Relaxed surfaces of MgZnSnO4 (Imma)

Miller indices refer to the conventional cell with roughly a = 6.1 Å, b = 6.3 Å, c = 8.7 Å. A slab's termination, or an adsorbate's site, needn't be the most stable one. Unless it was free, the lattice is the bulk crystal's, which may come from another functional.

A (110) slab with F added as an adsorbate (1 F, 8 Mg, 32 O, 8 Sn and 8 Zn atoms, net moment 1 μB), relaxed in r2SCAN with the first 29 atoms held:
57
Lattice="8.5867 0 0 0 8.6473 0 0 0 22.9621" pbc="T T F"
Zn 5.543 1.149 6.713
O 6.666 8.44 6.743
O 2.075 0.152 6.896
O 0.026 2.01 6.905
O 6.253 4.375 6.86
O 4.428 6.452 6.943
O 2.366 4.133 7.043
Mg 6.431 6.412 7.019
Sn 0.104 0.028 7.063
Mg 2.038 2.18 7.066
O 4.188 2.257 7.057
Sn 4.282 4.478 7.093
O 8.475 6.652 7.072
Zn 7.427 3.187 7.923
Zn 3.11 7.486 7.924
O 6.274 1.936 9.097
O 2.229 2.199 9.13
Mg 2.123 4.262 9.092
Sn 8.585 6.397 9.091
O 6.545 6.501 9.083
O 8.51 8.507 9.123
O 4.335 0.015 9.239
Sn 4.239 2.11 9.229
O 4.232 4.18 9.158
O 0.035 4.301 9.165
O 2.029 6.318 9.17
Mg 6.454 8.518 9.296
Zn 1.192 0.946 10.232
Zn 5.485 5.314 10.23
Sn 8.535 4.139 11.219
O 0.041 6.233 11.218
Mg 2.198 6.363 11.225
O 4.329 1.941 11.287
O 8.514 2.074 11.305
O 6.53 4.05 11.314
O 1.974 4.283 11.304
O 2.253 8.411 11.346
O 6.333 8.596 11.281
Mg 6.407 1.992 11.351
O 4.263 6.392 11.41
Sn 4.297 8.47 11.375
Zn 3.104 3.068 12.472
Zn 7.426 7.432 12.463
Sn 8.553 1.796 13.369
O 6.635 2.121 13.403
O 8.449 4.002 13.417
Mg 6.324 4.069 13.362
O 4.329 4.266 13.406
O 6.372 6.103 13.422
O 4.152 8.314 13.391
Mg 2.123 8.514 13.394
O 2.283 6.477 13.453
O 0.111 8.466 13.493
O 1.94 1.9 13.561
Sn 4.347 6.313 13.633
Zn 1.141 5.187 13.777
F 4.299 6.195 15.566

A (110) slab with F added as an adsorbate (1 F, 8 Mg, 32 O, 8 Sn and 8 Zn atoms, net moment 1 μB), relaxed in r2SCAN with the first 29 atoms held:
57
Lattice="8.5867 0 0 0 8.6473 0 0 0 22.9621" pbc="T T F"
Zn 5.543 1.149 6.713
O 6.666 8.44 6.743
O 2.075 0.152 6.896
O 0.026 2.01 6.905
O 6.253 4.375 6.86
O 4.428 6.452 6.943
O 2.366 4.133 7.043
Mg 6.431 6.412 7.019
Sn 0.104 0.028 7.063
Mg 2.038 2.18 7.066
O 4.188 2.257 7.057
Sn 4.282 4.478 7.093
O 8.475 6.652 7.072
Zn 7.427 3.187 7.923
Zn 3.11 7.486 7.924
O 6.274 1.936 9.097
O 2.229 2.199 9.13
Mg 2.123 4.262 9.092
Sn 8.585 6.397 9.091
O 6.545 6.501 9.083
O 8.51 8.507 9.123
O 4.335 0.015 9.239
Sn 4.239 2.11 9.229
O 4.232 4.18 9.158
O 0.035 4.301 9.165
O 2.029 6.318 9.17
Mg 6.454 8.518 9.296
Zn 1.192 0.946 10.232
Zn 5.485 5.314 10.23
O 0.02 6.266 11.191
Mg 2.148 6.381 11.163
O 4.357 1.918 11.289
O 8.538 2.104 11.325
Sn 8.585 4.188 11.263
O 2.023 4.294 11.253
O 2.27 8.437 11.341
O 6.319 8.587 11.329
Mg 6.431 2.02 11.384
O 6.568 4.094 11.365
O 4.222 6.38 11.406
Sn 4.301 8.462 11.382
Zn 3.091 2.998 12.353
Zn 7.437 7.4 12.559
F 1.953 6.488 13.143
O 4.368 4.162 13.285
Sn 8.581 1.848 13.388
O 0.079 4.06 13.445
Mg 6.447 4.142 13.414
O 4.029 8.167 13.444
Mg 2.063 8.529 13.356
O 6.675 2.202 13.451
Sn 4.387 6.202 13.51
O 0.105 8.524 13.537
O 1.983 1.932 13.589
O 6.354 6.122 13.624
Zn 1.7 4.673 14.126
O 3.263 5.263 14.972

A (110) slab with F added as an adsorbate (1 F, 8 Mg, 32 O, 8 Sn and 8 Zn atoms, net moment 1 μB), relaxed in r2SCAN with the first 29 atoms held:
57
Lattice="8.5867 0 0 0 8.6473 0 0 0 22.9621" pbc="T T F"
Zn 5.543 1.149 6.713
O 6.666 8.44 6.743
O 2.075 0.152 6.896
O 0.026 2.01 6.905
O 6.253 4.375 6.86
O 4.428 6.452 6.943
O 2.366 4.133 7.043
Mg 6.431 6.412 7.019
Sn 0.104 0.028 7.063
Mg 2.038 2.18 7.066
O 4.188 2.257 7.057
Sn 4.282 4.478 7.093
O 8.475 6.652 7.072
Zn 7.427 3.187 7.923
Zn 3.11 7.486 7.924
O 6.274 1.936 9.097
O 2.229 2.199 9.13
Mg 2.123 4.262 9.092
Sn 8.585 6.397 9.091
O 6.545 6.501 9.083
O 8.51 8.507 9.123
O 4.335 0.015 9.239
Sn 4.239 2.11 9.229
O 4.232 4.18 9.158
O 0.035 4.301 9.165
O 2.029 6.318 9.17
Mg 6.454 8.518 9.296
Zn 1.192 0.946 10.232
Zn 5.485 5.314 10.23
Sn 8.569 4.175 11.243
O 0.024 6.258 11.215
Mg 2.133 6.342 11.236
O 4.357 1.959 11.295
Mg 6.447 2.026 11.284
O 8.524 2.079 11.318
O 6.541 4.069 11.336
O 2.006 4.271 11.253
O 4.221 6.407 11.323
O 6.312 8.625 11.314
O 2.239 8.396 11.368
Sn 4.273 8.509 11.367
Zn 3.147 3.121 12.482
Zn 7.413 7.442 12.533
Sn 0.132 1.843 13.366
O 6.735 2.23 13.437
O 8.48 3.96 13.358
Mg 6.352 4.204 13.389
Sn 4.338 6.214 13.378
O 4.122 8.222 13.405
Mg 2.102 8.422 13.421
O 2.078 1.845 13.534
O 4.349 4.242 13.542
O 6.328 6.173 13.541
O 2.248 6.328 13.476
O 0.103 8.528 13.545
Zn 1.305 5.009 14.359
F 1.023 4.191 15.909

A (110) slab with F added as an adsorbate (1 F, 8 Mg, 32 O, 8 Sn and 8 Zn atoms, net moment 1 μB), relaxed in r2SCAN with the first 29 atoms held:
57
Lattice="8.5867 0 0 0 8.6473 0 0 0 22.9621" pbc="T T F"
Zn 5.543 1.149 6.713
O 6.666 8.44 6.743
O 2.075 0.152 6.896
O 0.026 2.01 6.905
O 6.253 4.375 6.86
O 4.428 6.452 6.943
O 2.366 4.133 7.043
Mg 6.431 6.412 7.019
Sn 0.104 0.028 7.063
Mg 2.038 2.18 7.066
O 4.188 2.257 7.057
Sn 4.282 4.478 7.093
O 8.475 6.652 7.072
Zn 7.427 3.187 7.923
Zn 3.11 7.486 7.924
O 6.274 1.936 9.097
O 2.229 2.199 9.13
Mg 2.123 4.262 9.092
Sn 8.585 6.397 9.091
O 6.545 6.501 9.083
O 8.51 8.507 9.123
O 4.335 0.015 9.239
Sn 4.239 2.11 9.229
O 4.232 4.18 9.158
O 0.035 4.301 9.165
O 2.029 6.318 9.17
Mg 6.454 8.518 9.296
Zn 1.192 0.946 10.232
Zn 5.485 5.314 10.23
O 2.015 4.259 11.223
O 0.011 6.261 11.205
Mg 2.158 6.364 11.194
O 4.354 1.926 11.286
O 8.53 2.099 11.325
O 6.575 4.084 11.347
Sn 0.002 4.184 11.264
O 2.267 8.436 11.326
O 6.328 8.6 11.316
Mg 6.43 2.019 11.357
O 4.253 6.397 11.356
Sn 4.301 8.467 11.384
Zn 3.1 3.033 12.408
Zn 7.366 7.399 12.563
O 2.181 6.428 13.202
O 4.352 4.183 13.325
Sn 0.012 1.84 13.38
O 6.678 2.2 13.435
Mg 6.364 4.147 13.38
O 4.09 8.212 13.437
Mg 2.056 8.447 13.351
O 0.026 4.039 13.467
Sn 4.215 6.178 13.498
O 0.069 8.506 13.522
O 1.987 1.867 13.556
O 6.241 6.134 13.596
Zn 1.509 4.967 14.159
F 3.047 5.396 15.303

A (110) slab (8 Mg, 32 O, 8 Sn and 8 Zn atoms), relaxed in r2SCAN with the first 29 atoms held:
56
Lattice="8.5867 0 0 0 8.6473 0 0 0 22.9621" pbc="T T F"
Zn 5.543 1.149 6.713
O 6.666 8.44 6.743
O 2.075 0.152 6.896
O 0.026 2.01 6.905
O 6.253 4.375 6.86
O 4.428 6.452 6.943
O 2.366 4.133 7.043
Mg 6.431 6.412 7.019
Sn 0.104 0.028 7.063
Mg 2.038 2.18 7.066
O 4.188 2.257 7.057
Sn 4.282 4.478 7.093
O 8.475 6.652 7.072
Zn 7.427 3.187 7.923
Zn 3.11 7.486 7.924
O 6.274 1.936 9.097
O 2.229 2.199 9.13
Mg 2.123 4.262 9.092
Sn 8.585 6.397 9.091
O 6.545 6.501 9.083
O 8.51 8.507 9.123
O 4.335 0.015 9.239
Sn 4.239 2.11 9.229
O 4.232 4.18 9.158
O 0.035 4.301 9.165
O 2.029 6.318 9.17
Mg 6.454 8.518 9.296
Zn 1.192 0.946 10.232
Zn 5.485 5.314 10.23
Sn 8.532 4.149 11.232
O 0.042 6.244 11.223
Mg 2.161 6.389 11.168
O 4.328 1.958 11.297
O 8.526 2.079 11.305
O 6.522 4.061 11.331
O 4.216 6.4 11.339
O 6.322 8.589 11.292
Mg 6.416 1.997 11.369
O 1.98 4.324 11.366
O 2.252 8.406 11.379
Sn 4.291 8.509 11.37
Zn 3.133 3.072 12.538
Zn 7.403 7.421 12.538
Sn 8.575 1.781 13.369
O 6.658 2.125 13.418
O 8.481 4.002 13.405
Mg 6.331 4.079 13.395
Sn 4.398 6.231 13.398
O 4.18 8.254 13.389
Mg 2.137 8.495 13.442
O 0.134 8.454 13.519
O 1.959 1.884 13.602
O 4.319 4.249 13.555
O 6.368 6.107 13.566
Zn 1.248 5.11 13.745
O 2.372 6.466 13.715

A (110) slab (8 Mg, 32 O, 8 Sn and 8 Zn atoms), relaxed in HSE06+D4 with the first 29 atoms held:
56
Lattice="8.5867 0 0 0 8.6473 0 0 0 22.9621" pbc="T T F"
Zn 5.543 1.149 6.713
O 6.666 8.44 6.743
O 2.075 0.152 6.896
O 0.026 2.01 6.905
O 6.253 4.375 6.86
O 4.428 6.452 6.943
O 2.366 4.133 7.043
Mg 6.431 6.412 7.019
Sn 0.104 0.028 7.063
Mg 2.038 2.18 7.066
O 4.188 2.257 7.057
Sn 4.282 4.478 7.093
O 8.475 6.652 7.072
Zn 7.427 3.187 7.923
Zn 3.11 7.486 7.924
O 6.274 1.936 9.097
O 2.229 2.199 9.13
Mg 2.123 4.262 9.092
Sn 8.585 6.397 9.091
O 6.545 6.501 9.083
O 8.51 8.507 9.123
O 4.335 0.015 9.239
Sn 4.239 2.11 9.229
O 4.232 4.18 9.158
O 0.035 4.301 9.165
O 2.029 6.318 9.17
Mg 6.454 8.518 9.296
Zn 1.192 0.946 10.232
Zn 5.485 5.314 10.23
Sn 8.534 4.152 11.215
O 0.043 6.238 11.205
Mg 2.159 6.39 11.153
O 4.33 1.951 11.278
O 8.522 2.09 11.285
O 6.534 4.058 11.31
O 4.212 6.41 11.318
O 6.312 8.595 11.28
Mg 6.415 2 11.353
O 1.972 4.329 11.355
O 2.262 8.402 11.358
Sn 4.291 8.511 11.35
Zn 3.137 3.071 12.511
Zn 7.401 7.425 12.514
Sn 8.576 1.786 13.33
O 6.671 2.135 13.395
O 8.482 4.006 13.372
Mg 6.33 4.084 13.363
Sn 4.392 6.234 13.36
O 4.177 8.248 13.358
Mg 2.137 8.496 13.41
O 4.319 4.262 13.52
O 6.353 6.11 13.53
O 0.136 8.469 13.481
O 1.949 1.886 13.567
Zn 1.241 5.121 13.731
O 2.376 6.469 13.688

A (110) slab with F added as an adsorbate (1 F, 8 Mg, 32 O, 8 Sn and 8 Zn atoms, net moment 1 μB), relaxed in HSE06+D4 with the first 29 atoms held:
57
Lattice="8.5867 0 0 0 8.6473 0 0 0 22.9621" pbc="T T F"
Zn 5.543 1.149 6.713
O 6.666 8.44 6.743
O 2.075 0.152 6.896
O 0.026 2.01 6.905
O 6.253 4.375 6.86
O 4.428 6.452 6.943
O 2.366 4.133 7.043
Mg 6.431 6.412 7.019
Sn 0.104 0.028 7.063
Mg 2.038 2.18 7.066
O 4.188 2.257 7.057
Sn 4.282 4.478 7.093
O 8.475 6.652 7.072
Zn 7.427 3.187 7.923
Zn 3.11 7.486 7.924
O 6.274 1.936 9.097
O 2.229 2.199 9.13
Mg 2.123 4.262 9.092
Sn 8.585 6.397 9.091
O 6.545 6.501 9.083
O 8.51 8.507 9.123
O 4.335 0.015 9.239
Sn 4.239 2.11 9.229
O 4.232 4.18 9.158
O 0.035 4.301 9.165
O 2.029 6.318 9.17
Mg 6.454 8.518 9.296
Zn 1.192 0.946 10.232
Zn 5.485 5.314 10.23
Mg 6.454 2.033 11.23
Sn 8.571 4.178 11.226
O 1.998 4.274 11.242
O 0.024 6.252 11.199
Mg 2.134 6.344 11.221
O 4.369 1.957 11.274
O 8.516 2.084 11.3
O 6.552 4.061 11.315
O 4.22 6.42 11.301
O 2.251 8.396 11.347
Sn 4.277 8.514 11.348
O 6.309 8.643 11.3
Zn 3.166 3.13 12.456
Zn 7.415 7.456 12.505
Sn 0.167 1.848 13.322
O 8.458 3.934 13.319
Mg 6.349 4.238 13.345
Sn 4.331 6.228 13.343
O 4.129 8.227 13.37
Mg 2.114 8.422 13.388
O 2.096 1.848 13.497
O 6.754 2.253 13.465
O 4.363 4.265 13.502
O 6.317 6.191 13.5
O 2.257 6.337 13.455
O 0.113 8.55 13.509
Zn 1.272 5.041 14.346
F 0.98 4.234 15.904

A (110) slab with F added as an adsorbate (1 F, 8 Mg, 32 O, 8 Sn and 8 Zn atoms, net moment 1 μB), relaxed in HSE06+D4 with the first 29 atoms held:
57
Lattice="8.5867 0 0 0 8.6473 0 0 0 22.9621" pbc="T T F"
Zn 5.543 1.149 6.713
O 6.666 8.44 6.743
O 2.075 0.152 6.896
O 0.026 2.01 6.905
O 6.253 4.375 6.86
O 4.428 6.452 6.943
O 2.366 4.133 7.043
Mg 6.431 6.412 7.019
Sn 0.104 0.028 7.063
Mg 2.038 2.18 7.066
O 4.188 2.257 7.057
Sn 4.282 4.478 7.093
O 8.475 6.652 7.072
Zn 7.427 3.187 7.923
Zn 3.11 7.486 7.924
O 6.274 1.936 9.097
O 2.229 2.199 9.13
Mg 2.123 4.262 9.092
Sn 8.585 6.397 9.091
O 6.545 6.501 9.083
O 8.51 8.507 9.123
O 4.335 0.015 9.239
Sn 4.239 2.11 9.229
O 4.232 4.18 9.158
O 0.035 4.301 9.165
O 2.029 6.318 9.17
Mg 6.454 8.518 9.296
Zn 1.192 0.946 10.232
Zn 5.485 5.314 10.23
Mg 2.149 6.382 11.146
Sn 8.585 4.191 11.243
O 2.015 4.3 11.24
O 0.02 6.261 11.172
O 4.36 1.913 11.271
O 8.536 2.114 11.3
O 6.577 4.09 11.341
O 2.281 8.436 11.319
O 6.309 8.591 11.314
Mg 6.433 2.021 11.36
O 4.22 6.39 11.387
Sn 4.301 8.465 11.359
Zn 3.095 3 12.322
Zn 7.442 7.407 12.534
F 1.945 6.501 13.117
Sn 8.584 1.856 13.345
O 4.355 4.183 13.268
Mg 2.064 8.541 13.318
O 6.686 2.209 13.421
O 0.077 4.058 13.407
Mg 6.431 4.138 13.37
O 4.024 8.163 13.41
Sn 4.398 6.212 13.47
O 0.109 8.542 13.499
O 1.973 1.934 13.55
O 6.352 6.118 13.583
Zn 1.69 4.696 14.088
O 3.275 5.28 14.923

A (110) slab with CO added as an adsorbate (1 C, 8 Mg, 33 O, 8 Sn and 8 Zn atoms), relaxed in r2SCAN with the first 15 atoms held:
58
Lattice="8.5867 0 0 0 8.6473 0 0 0 22.9621" pbc="T T F"
Zn 5.536 1.154 6.713
O 6.658 8.443 6.751
O 2.066 0.154 6.895
O 0.016 2.013 6.906
O 6.245 4.377 6.861
O 4.418 6.453 6.943
O 2.357 4.137 7.047
Mg 6.422 6.415 7.021
Sn 0.096 0.031 7.064
Mg 2.028 2.184 7.068
O 4.18 2.261 7.058
Sn 4.273 4.48 7.094
O 8.467 6.655 7.073
Zn 7.418 3.19 7.924
Zn 3.101 7.488 7.922
O 6.264 1.931 9.091
O 2.224 2.186 9.115
Mg 2.123 4.262 9.111
Sn 0.005 6.389 9.081
O 6.542 6.499 9.084
O 8.494 8.505 9.125
O 4.323 0.006 9.25
Sn 4.226 2.106 9.24
O 4.236 4.176 9.156
O 0.022 4.306 9.178
O 2.03 6.33 9.192
Mg 6.426 8.511 9.245
Zn 1.192 0.948 10.223
Zn 5.479 5.311 10.229
O 2.017 4.287 11.241
O 0.034 6.268 11.213
Mg 2.138 6.349 11.24
O 6.297 8.599 11.244
O 4.326 1.947 11.311
Mg 6.439 1.999 11.312
O 8.535 2.078 11.299
O 6.536 4.073 11.319
Sn 8.575 4.159 11.268
O 4.236 6.386 11.409
O 2.247 8.399 11.373
Sn 4.275 8.497 11.386
Zn 7.532 7.576 12.295
Zn 3.059 3.136 12.535
Mg 6.309 3.978 13.325
Sn 0.009 1.87 13.38
O 6.653 2.07 13.381
O 8.484 4.052 13.352
O 4.138 8.199 13.437
Mg 2.103 8.505 13.413
Sn 4.199 6.197 13.474
O 2.151 6.404 13.54
O 0.112 8.504 13.503
O 1.979 1.877 13.583
O 4.362 4.253 13.563
O 6.424 6.188 13.551
Zn 0.463 5.815 14.146
C 7.151 6.208 14.761
O 6.534 6.256 15.79

A (110) slab with CO added as an adsorbate (1 C, 8 Mg, 33 O, 8 Sn and 8 Zn atoms), relaxed in r2SCAN with the first 15 atoms held:
58
Lattice="8.5867 0 0 0 8.6473 0 0 0 22.9621" pbc="T T F"
Zn 5.536 1.154 6.713
O 6.658 8.443 6.751
O 2.066 0.154 6.895
O 0.016 2.013 6.906
O 6.245 4.377 6.861
O 4.418 6.453 6.943
O 2.357 4.137 7.047
Mg 6.422 6.415 7.021
Sn 0.096 0.031 7.064
Mg 2.028 2.184 7.068
O 4.18 2.261 7.058
Sn 4.273 4.48 7.094
O 8.467 6.655 7.073
Zn 7.418 3.19 7.924
Zn 3.101 7.488 7.922
O 6.268 1.938 9.105
O 2.225 2.197 9.125
Mg 2.116 4.268 9.11
Sn 8.585 6.397 9.093
O 6.541 6.506 9.078
O 8.498 8.512 9.122
O 4.332 0.017 9.237
Sn 4.233 2.109 9.216
O 4.231 4.177 9.157
O 0.02 4.303 9.183
O 2.025 6.328 9.198
Mg 6.449 8.517 9.302
Zn 1.173 0.956 10.221
Zn 5.489 5.316 10.218
O 0.016 6.258 11.219
Mg 2.12 6.375 11.245
O 4.327 1.956 11.287
O 8.512 2.089 11.306
O 6.51 4.072 11.346
Sn 8.531 4.176 11.267
O 1.988 4.289 11.313
O 4.215 6.402 11.319
O 6.306 8.591 11.304
Mg 6.41 2.006 11.358
O 2.237 8.427 11.372
Sn 4.276 8.504 11.361
Zn 3.131 3.049 12.436
Zn 7.402 7.404 12.543
Sn 8.543 1.805 13.359
O 6.623 2.143 13.427
O 8.514 4.01 13.393
Mg 6.323 4.093 13.397
Sn 4.358 6.237 13.367
O 4.131 8.256 13.394
Mg 2.092 8.465 13.413
O 2.299 6.388 13.508
O 0.108 8.484 13.529
O 1.949 1.919 13.625
O 4.253 4.237 13.595
O 6.322 6.105 13.568
Zn 1.531 4.774 13.962
C 2.452 3.688 15.473
O 2.987 3.131 16.293

A (110) slab with H2O added as an adsorbate (2 H, 8 Mg, 33 O, 8 Sn and 8 Zn atoms), relaxed in r2SCAN with the first 15 atoms held:
59
Lattice="8.5867 0 0 0 8.6473 0 0 0 22.9621" pbc="T T F"
Zn 5.536 1.154 6.713
O 6.658 8.443 6.751
O 2.066 0.154 6.895
O 0.016 2.013 6.906
O 6.245 4.377 6.861
O 4.418 6.453 6.943
O 2.357 4.137 7.047
Mg 6.422 6.415 7.021
Sn 0.096 0.031 7.064
Mg 2.028 2.184 7.068
O 4.18 2.261 7.058
Sn 4.273 4.48 7.094
O 8.467 6.655 7.073
Zn 7.418 3.19 7.924
Zn 3.101 7.488 7.922
O 6.267 1.924 9.094
O 2.225 2.18 9.136
Mg 2.113 4.264 9.107
Sn 0.001 6.409 9.09
O 6.541 6.51 9.076
O 8.504 8.519 9.128
Sn 4.234 2.094 9.21
O 4.225 4.166 9.155
O 0.02 4.313 9.17
O 2.029 6.337 9.195
O 4.318 0.005 9.263
Mg 6.445 8.513 9.313
Zn 5.482 5.318 10.204
Zn 1.187 0.935 10.261
Sn 8.513 4.202 11.249
O 0.026 6.286 11.208
Mg 2.126 6.371 11.232
O 4.336 1.937 11.283
O 8.546 2.106 11.328
O 6.496 4.06 11.306
O 1.986 4.302 11.284
O 4.206 6.391 11.32
O 6.302 8.594 11.315
Mg 6.425 1.999 11.369
Sn 4.267 8.492 11.393
O 2.229 8.428 11.483
Zn 3.251 3.136 12.344
Zn 7.427 7.453 12.56
O 8.42 4.103 13.337
Sn 8.56 1.897 13.385
O 6.625 2.137 13.432
Mg 6.372 4.111 13.388
Sn 4.396 6.185 13.368
O 4.141 8.192 13.414
O 4.358 4.203 13.546
O 0.16 8.583 13.526
O 6.359 6.14 13.555
O 2.334 6.213 13.587
Mg 2.072 8.196 13.61
O 1.884 2.521 13.81
Zn 1.637 4.508 13.824
H 2.42 1.481 14.977
H 3.547 0.482 15.312
O 2.585 0.575 15.366

A (110) slab with H2O added as an adsorbate (2 H, 8 Mg, 33 O, 8 Sn and 8 Zn atoms), relaxed in r2SCAN with the first 15 atoms held:
59
Lattice="8.5867 0 0 0 8.6473 0 0 0 22.9621" pbc="T T F"
Zn 5.536 1.154 6.713
O 6.658 8.443 6.751
O 2.066 0.154 6.895
O 0.016 2.013 6.906
O 6.245 4.377 6.861
O 4.418 6.453 6.943
O 2.357 4.137 7.047
Mg 6.422 6.415 7.021
Sn 0.096 0.031 7.064
Mg 2.028 2.184 7.068
O 4.18 2.261 7.058
Sn 4.273 4.48 7.094
O 8.467 6.655 7.073
Zn 7.418 3.19 7.924
Zn 3.101 7.488 7.922
O 6.274 1.946 9.107
O 2.232 2.203 9.124
Mg 2.118 4.272 9.112
Sn 8.577 6.394 9.093
O 6.535 6.501 9.084
O 8.495 8.511 9.119
O 4.34 0.018 9.227
Sn 4.241 2.109 9.21
O 4.242 4.178 9.161
O 0.01 4.3 9.184
O 2.017 6.329 9.196
Mg 6.454 8.522 9.305
Zn 1.166 0.962 10.206
Zn 5.504 5.301 10.249
O 8.584 6.251 11.216
Mg 2.099 6.399 11.244
O 4.344 1.952 11.28
O 8.508 2.09 11.298
Sn 8.525 4.17 11.266
O 1.98 4.284 11.3
O 4.206 6.382 11.324
O 2.246 8.444 11.339
Sn 4.28 8.488 11.35
O 6.305 8.591 11.302
Mg 6.404 2.019 11.402
O 6.511 4.087 11.44
Zn 3.083 2.935 12.38
Zn 7.372 7.394 12.547
Sn 8.581 1.78 13.352
O 6.666 2.138 13.438
O 0.041 3.987 13.426
Sn 4.293 6.245 13.378
O 2.243 6.469 13.429
O 4.147 8.272 13.382
Mg 2.084 8.46 13.398
O 0.085 8.462 13.508
O 1.97 1.847 13.585
Mg 6.578 4.139 13.605
O 6.245 6.084 13.563
O 3.741 4.299 13.754
Zn 1.756 4.685 13.754
H 4.749 3.759 15.065
H 5.818 2.68 15.283
O 5.659 3.627 15.433

A (110) slab with H2O added as an adsorbate (2 H, 8 Mg, 33 O, 8 Sn and 8 Zn atoms), relaxed in r2SCAN with the first 15 atoms held:
59
Lattice="8.5867 0 0 0 8.6473 0 0 0 22.9621" pbc="T T F"
Zn 5.536 1.154 6.713
O 6.658 8.443 6.751
O 2.066 0.154 6.895
O 0.016 2.013 6.906
O 6.245 4.377 6.861
O 4.418 6.453 6.943
O 2.357 4.137 7.047
Mg 6.422 6.415 7.021
Sn 0.096 0.031 7.064
Mg 2.028 2.184 7.068
O 4.18 2.261 7.058
Sn 4.273 4.48 7.094
O 8.467 6.655 7.073
Zn 7.418 3.19 7.924
Zn 3.101 7.488 7.922
O 6.268 1.947 9.142
O 2.237 2.19 9.133
Mg 2.124 4.269 9.117
Sn 8.583 6.398 9.084
O 6.537 6.504 9.072
O 8.5 8.514 9.119
O 4.337 0.027 9.228
O 4.243 4.178 9.162
O 0.01 4.301 9.15
O 2.025 6.336 9.174
Sn 4.234 2.125 9.272
Mg 6.457 8.517 9.29
Zn 1.197 0.941 10.222
Zn 5.516 5.291 10.212
Sn 8.547 4.159 11.224
O 1.962 4.336 11.237
O 8.578 6.261 11.194
Mg 2.123 6.366 11.205
Mg 6.455 1.979 11.342
O 8.525 2.056 11.297
O 4.25 6.378 11.307
Sn 4.284 8.454 11.319
O 6.316 8.563 11.301
O 4.387 1.882 11.381
O 6.535 4.06 11.372
O 2.247 8.391 11.367
Zn 7.422 7.382 12.496
Sn 0.066 1.812 13.347
Zn 3.82 2.322 13.297
O 0.122 3.931 13.345
Zn 2.064 4.343 13.284
Mg 6.48 4.155 13.411
Sn 4.369 6.193 13.357
O 2.344 6.269 13.423
O 4.122 8.22 13.392
Mg 2.029 8.301 13.411
O 6.702 2.185 13.462
O 0.068 8.486 13.507
O 4.239 4.202 13.631
O 6.325 6.114 13.574
O 2.019 1.748 13.732
H 5.694 1.712 14.518
H 4.615 0.617 14.65
O 4.775 1.551 14.91

A (110) slab with H2O added as an adsorbate (2 H, 8 Mg, 33 O, 8 Sn and 8 Zn atoms), relaxed in r2SCAN with the first 15 atoms held:
59
Lattice="8.5867 0 0 0 8.6473 0 0 0 22.9621" pbc="T T F"
Zn 5.536 1.154 6.713
O 6.658 8.443 6.751
O 2.066 0.154 6.895
O 0.016 2.013 6.906
O 6.245 4.377 6.861
O 4.418 6.453 6.943
O 2.357 4.137 7.047
Mg 6.422 6.415 7.021
Sn 0.096 0.031 7.064
Mg 2.028 2.184 7.068
O 4.18 2.261 7.058
Sn 4.273 4.48 7.094
O 8.467 6.655 7.073
Zn 7.418 3.19 7.924
Zn 3.101 7.488 7.922
O 6.27 1.938 9.105
O 2.225 2.188 9.116
Mg 2.12 4.263 9.109
Sn 0.003 6.396 9.088
O 6.546 6.505 9.086
O 8.496 8.512 9.124
O 4.333 0.016 9.233
Sn 4.233 2.113 9.235
O 4.236 4.177 9.154
O 0.016 4.304 9.178
O 2.023 6.329 9.198
Mg 6.444 8.522 9.273
Zn 1.18 0.958 10.217
Zn 5.495 5.296 10.217
O 1.997 4.267 11.245
O 0.012 6.258 11.231
O 4.321 1.948 11.305
O 6.54 4.057 11.339
Sn 8.562 4.16 11.26
Mg 2.132 6.347 11.25
O 4.229 6.397 11.31
Sn 4.269 8.499 11.349
O 6.309 8.597 11.278
Mg 6.418 1.996 11.376
O 8.528 2.066 11.355
O 2.228 8.415 11.361
Zn 7.307 7.346 12.395
Zn 3.072 3.119 12.524
Sn 0.009 1.906 13.415
Mg 6.319 4.082 13.38
O 8.512 4.06 13.392
Sn 4.312 6.189 13.365
O 2.263 6.409 13.43
O 4.167 8.221 13.381
Mg 2.158 8.478 13.385
O 6.672 2.121 13.467
O 4.321 4.218 13.543
O 1.957 1.832 13.601
O 6.315 6.12 13.568
O 0.068 8.451 13.569
Zn 0.765 5.557 14.183
H 8.514 7.882 14.449
H 7.567 6.536 15.35
O 8.51 6.746 15.378

A (110) slab with H2O added as an adsorbate (2 H, 8 Mg, 33 O, 8 Sn and 8 Zn atoms), relaxed in r2SCAN with the first 15 atoms held:
59
Lattice="8.5867 0 0 0 8.6473 0 0 0 22.9621" pbc="T T F"
Zn 5.536 1.154 6.713
O 6.658 8.443 6.751
O 2.066 0.154 6.895
O 0.016 2.013 6.906
O 6.245 4.377 6.861
O 4.418 6.453 6.943
O 2.357 4.137 7.047
Mg 6.422 6.415 7.021
Sn 0.096 0.031 7.064
Mg 2.028 2.184 7.068
O 4.18 2.261 7.058
Sn 4.273 4.48 7.094
O 8.467 6.655 7.073
Zn 7.418 3.19 7.924
Zn 3.101 7.488 7.922
O 6.267 1.938 9.101
O 2.223 2.191 9.117
Mg 2.118 4.264 9.109
Sn 0.001 6.396 9.091
O 6.546 6.505 9.083
O 8.497 8.509 9.124
O 4.331 0.015 9.235
Sn 4.23 2.112 9.232
O 4.233 4.178 9.154
O 0.018 4.306 9.176
O 2.024 6.328 9.195
Mg 6.442 8.52 9.272
Zn 1.184 0.953 10.218
Zn 5.493 5.303 10.213
O 0.02 6.254 11.239
Mg 2.141 6.354 11.236
O 4.319 1.954 11.3
O 8.521 2.07 11.321
O 6.532 4.065 11.33
Sn 8.556 4.152 11.257
O 1.994 4.281 11.261
O 4.234 6.399 11.326
O 6.31 8.595 11.275
Mg 6.415 2.001 11.352
O 2.238 8.409 11.36
Sn 4.275 8.507 11.357
Zn 7.385 7.432 12.432
Zn 3.071 3.116 12.526
Sn 8.573 1.823 13.383
O 6.649 2.105 13.423
O 8.475 4.023 13.39
Mg 6.313 4.055 13.363
Sn 4.332 6.204 13.375
O 4.165 8.226 13.391
Mg 2.13 8.495 13.388
O 4.324 4.237 13.545
O 2.283 6.431 13.489
O 1.952 1.86 13.586
O 6.343 6.126 13.598
O 0.092 8.455 13.577
Zn 0.844 5.459 14.074
H 7.361 6.342 14.845
H 8.433 7.435 14.883
O 8.257 6.528 15.275
